Relaxed surfaces of FeF3 (R-3c)

Miller indices refer to the conventional cell with roughly a = 5.1 Å, c = 13.5 Å. A slab's termination, or an adsorbate's site, needn't be the most stable one. Unless it was free, the lattice is the bulk crystal's, which may come from another functional.

A (10-14) slab (24 F and 8 Fe atoms), relaxed in r2SCAN+U:
32
Lattice="5.1429 0 0 0 7.4358 0 0 0 25.4118" pbc="T T F"
F 1.772 0.809 7.267
F 3.374 4.528 7.269
Fe 2.522 0.568 8.838
Fe 2.621 4.286 8.839
F 3.103 2.416 8.949
F 2.039 6.134 8.949
F 4.207 0.095 9.676
F 0.936 3.813 9.677
F 1.499 0.889 10.415
F 3.644 4.607 10.416
Fe 5.079 0.343 11.393
F 4.6 2.224 11.425
Fe 0.064 4.061 11.393
F 0.543 5.942 11.426
F 1.667 3.596 12.348
F 3.476 7.314 12.347
F 0.905 0.604 13.063
F 4.239 4.322 13.064
Fe 2.508 0.139 14.018
F 3.114 1.976 13.987
Fe 2.635 3.857 14.019
F 2.029 5.694 13.986
F 1.073 3.311 14.997
F 4.071 7.029 14.996
F 1.635 0.387 15.735
F 3.508 4.106 15.736
F 4.611 1.784 16.463
F 0.533 5.502 16.463
Fe 0.049 3.632 16.574
Fe 5.093 7.35 16.573
F 0.8 3.391 18.145
F 4.34 7.108 18.143
